Relaxed structures from a DFT study of the aqueous half-reaction [RuOF4(OH)]⁻ + 2 H⁺ + 2 e⁻ ⇌ [RuF4(OH)(H2O)]⁻

They can include metastable forms and fragments. Learned potentials proposed many of the starting structures.

A dissolved species (4 F, 1 H, 2 O and 1 Ru atoms, charge -1, triplet), relaxed in B3LYP-D4 in a continuum of water:
8
pbc="F F F"
Ru -0.189 -0.297 -0.104
F -1.2 -0.475 -1.694
F -1.774 0.429 0.712
F 1.33 -0.929 -1.104
F 0.183 1.505 -0.821
O 0.901 0.33 1.295
O -0.438 -1.811 0.599
H 1.188 1.247 1.117

A dissolved species (4 F, 1 H, 2 O and 1 Ru atoms, charge -1, triplet), relaxed in B3LYP-D4 in a continuum of water:
8
pbc="F F F"
Ru 0.071 0.226 -0.127
F -1.73 0.616 -0.571
F -0.361 1.141 1.541
F 1.82 0.151 0.601
F 0.544 1.963 -0.871
O 0.441 -0.574 -1.567
O -0.435 -1.365 0.778
H -0.35 -2.159 0.216

A dissolved species (4 F, 1 H, 2 O and 1 Ru atoms, charge -1, singlet), relaxed in B3LYP-D4 in a continuum of water:
8
pbc="F F F"
Ru -0.113 -0.015 -0.293
F 0.16 1.203 -1.838
F -1.928 0.593 -0.134
F 1.782 -0.302 -0.119
F 0.302 1.651 0.601
O -0.336 -0.788 1.393
O -0.393 -1.234 -1.339
H 0.526 -1.108 1.729

A dissolved species with 12 outer waters (4 F, 25 H, 14 O and 1 Ru atoms, charge -1, singlet), relaxed in B3LYP-D4 in a continuum of water:
44
pbc="F F F"
Ru 0.45 1.74 1.798
F 0.645 3.762 1.854
F -1.401 1.853 2.399
F 2.344 1.576 1.652
F 0.808 2.053 3.665
O 0.355 -0.075 2.113
O 0.072 1.913 0.22
H 1.174 -0.581 1.753
O -3.056 0.258 0.891
H -2.475 0.012 0.13
H -2.53 0.898 1.412
O 2.977 0.004 -1.205
H 3.215 0.957 -1.13
H 2.197 -0.026 -1.803
O -5.359 1.44 -0.056
H -6.09 0.909 0.293
H -4.545 1.006 0.297
O 3.782 2.649 -1.053
H 4.103 2.941 -1.919
H 3.144 3.351 -0.767
O -1.47 -0.583 -1.211
H -0.974 -1.367 -0.847
H -2.132 -0.966 -1.807
O 1.021 -3.052 -2.937
H 0.939 -2.077 -3.055
H 0.433 -3.436 -3.606
O 0.048 -2.656 -0.38
H -0.471 -3.33 0.121
H 0.325 -3.036 -1.244
O -1.463 -4.112 1.364
H -1.689 -3.264 1.827
H -2.307 -4.45 1.028
O 2.142 -1.488 0.927
H 2.502 -0.904 0.209
H 1.444 -2.018 0.466
O -1.915 -1.701 2.573
H -2.5 -1.148 2.01
H -1.069 -1.206 2.533
O 0.747 -0.283 -2.848
H -0.089 -0.228 -2.325
H 0.628 0.306 -3.608
O 2.023 4.605 -0.263
H 1.526 4.34 0.548
H 2.491 5.417 -0.018

A dissolved species with 12 outer waters (4 F, 25 H, 14 O and 1 Ru atoms, charge -1, singlet), relaxed in B3LYP-D4 in a continuum of water:
44
pbc="F F F"
Ru 1.246 0.823 -1.725
F 2.309 1.921 -3.015
F -0.286 1.956 -2.054
F 2.842 0.01 -1.056
F 1.831 2.317 -0.602
O 0.33 0.188 -0.247
O 0.957 -0.251 -2.913
H 0.93 -0.288 0.433
O 2.409 1.762 2.116
H 2.227 2.034 1.195
H 1.584 1.983 2.612
O -2.165 -1.614 -3.119
H -2.759 -1.799 -3.862
H -2.434 -0.717 -2.787
O 3.552 -2.772 0.954
H 3.66 -3.371 1.708
H 2.904 -2.096 1.263
O -1.877 -1.344 0.762
H -1.202 -0.819 0.289
H -2.048 -2.123 0.171
O -0.476 -1.631 3.11
H -1.067 -1.566 2.32
H -0.822 -0.98 3.74
O 0.005 2.176 3.441
H -0.574 2.137 2.637
H -0.176 1.351 3.919
O -3.647 0.678 0.464
H -3.16 -0.163 0.656
H -4.535 0.577 0.838
O -2.377 -3.33 -1.019
H -1.653 -3.972 -1.084
H -2.298 -2.766 -1.832
O -2.82 0.861 -2.195
H -3.196 0.825 -1.286
H -1.952 1.297 -2.092
O -1.326 2.134 1.079
H -2.225 1.754 0.984
H -0.757 1.513 0.582
O 1.719 -0.845 1.684
H 0.996 -1.093 2.314
H 2.062 0.039 1.973
O 4.98 1.488 -3.236
H 4.015 1.653 -3.16
H 5.272 2.064 -3.958

A dissolved species (4 F, 3 H, 2 O and 1 Ru atoms, charge -1, triplet), relaxed in B3LYP-D4 in a continuum of water:
10
pbc="F F F"
Ru -0.171 0.074 -0.294
F -1.149 -1.59 -0.638
F -1.747 0.853 0.446
F 1.452 -0.757 -0.86
F 0.805 1.74 0.046
O -0.591 0.673 -2.057
O 0.252 -0.633 1.684
H 1.085 -0.313 2.073
H -0.196 1.554 -2.185
H 0.26 -1.601 1.784

A dissolved species (4 F, 3 H, 2 O and 1 Ru atoms, charge -1, singlet), relaxed in B3LYP-D4 in a continuum of water:
10
pbc="F F F"
Ru -0.432 -0.106 -0.062
F -0.251 -1.217 -1.62
F -2.383 0.09 -0.425
F -0.669 0.717 1.662
F -0.677 -1.802 0.905
O 1.661 -0.279 0.255
O -0.153 1.485 -0.956
H 1.894 -1.132 0.664
H 2.016 0.399 0.856
H -1.005 1.845 -1.277

A dissolved species (4 F, 3 H, 2 O and 1 Ru atoms, charge -1, singlet), relaxed in B3LYP-D4 in a continuum of water:
10
pbc="F F F"
Ru -0.302 -0.146 -0.294
F 0.335 -1.889 0.218
F 0.74 -0.438 -1.936
F -0.769 1.541 -1.089
F -1.945 -0.968 -1.066
O 1.404 0.776 0.574
O -1.238 0.137 1.272
H 2.086 0.97 -0.093
H 1.845 0.212 1.234
H -2.155 -0.195 1.181

A dissolved species with 12 outer waters (4 F, 27 H, 14 O and 1 Ru atoms, charge -1, triplet), relaxed in B3LYP-D4 in a continuum of water:
46
pbc="F F F"
Ru 0.196 -0.578 -0.458
F -0.684 -0.071 1.182
F -1.506 -0.442 -1.423
F 1.914 -0.696 0.484
F 1.028 -1.21 -2.053
O 0.603 1.259 -0.868
O -0.185 -2.554 0.014
H -0.089 1.681 -1.441
H 0.304 -2.95 0.801
H -1.134 -2.883 0.035
O -1.143 2.599 -2.513
H -0.831 2.32 -3.412
H -0.921 3.54 -2.452
O -0.241 1.653 -4.911
H 0.016 2.336 -5.548
H 0.604 1.189 -4.674
O 1.113 -3.629 2.025
H 0.754 -4.499 2.257
H 1.038 -3.083 2.853
O 0.171 1.922 2.986
H -0.297 1.254 2.451
H 0.576 2.508 2.301
O -3.914 -1.109 -0.385
H -3.846 -0.707 0.511
H -3.1 -0.796 -0.836
O 1.011 -2.029 4.211
H 1.467 -1.225 3.842
H 0.105 -1.741 4.396
O 1.304 3.257 0.858
H 1.088 2.516 0.238
H 2.271 3.252 0.92
O -2.663 -3.48 0.048
H -2.89 -3.82 0.926
H -3.227 -2.671 -0.075
O 2.976 1.921 -2.056
H 2.141 1.7 -1.572
H 2.949 2.882 -2.171
O 2.271 0.088 3.067
H 2.201 -0.186 2.127
H 1.597 0.802 3.149
O 2.019 0.341 -4.122
H 1.646 -0.316 -3.502
H 2.462 0.979 -3.513
O -3.277 -0.098 2.131
H -2.341 -0.043 1.853
H -3.535 0.818 2.318

A dissolved species with 12 outer waters (4 F, 27 H, 14 O and 1 Ru atoms, charge -1, triplet), relaxed in B3LYP-D4 in a continuum of water:
46
pbc="F F F"
Ru -1.075 -0.581 0.163
F -1.36 -0.642 2.028
F -3.006 -0.773 -0.094
F 0.882 -0.435 0.398
F -0.835 -0.699 -1.738
O -1.155 1.343 0.121
O -0.871 -2.687 0.27
H -1.975 1.709 -0.298
H -0.325 -2.899 1.086
H -0.342 -3.048 -0.505
O 2.454 -1.521 -1.542
H 2.22 -0.823 -2.192
H 2.006 -1.197 -0.733
O 1.233 0.634 -2.953
H 0.427 0.151 -2.678
H 1.295 1.354 -2.278
O 0.606 -3.54 -1.767
H 1.042 -4.39 -1.6
H 1.335 -2.867 -1.764
O -3.325 2.518 -1.132
H -3.673 1.771 -1.675
H -2.979 3.158 -1.772
O -0.157 2.409 2.508
H 0.769 2.106 2.402
H -0.6 2.072 1.696
O -0.657 0.803 4.705
H -0.412 1.33 5.481
H -0.547 1.416 3.935
O 0.533 -3.165 2.49
H 0.827 -2.353 2.98
H 1.343 -3.673 2.331
O 0.923 1.711 -5.471
H 1.051 1.318 -4.574
H 1.729 1.483 -5.957
O 2.27 1.029 2.118
H 3.155 1.278 1.812
H 1.854 0.533 1.377
O 1.076 2.528 -0.945
H 0.274 2.119 -0.532
H 1.769 2.429 -0.275
O 1.365 -0.969 3.92
H 0.621 -0.424 4.268
H 1.845 -0.341 3.341
O -4.187 0.179 -2.307
H -3.748 -0.283 -1.558
H -3.675 -0.072 -3.091
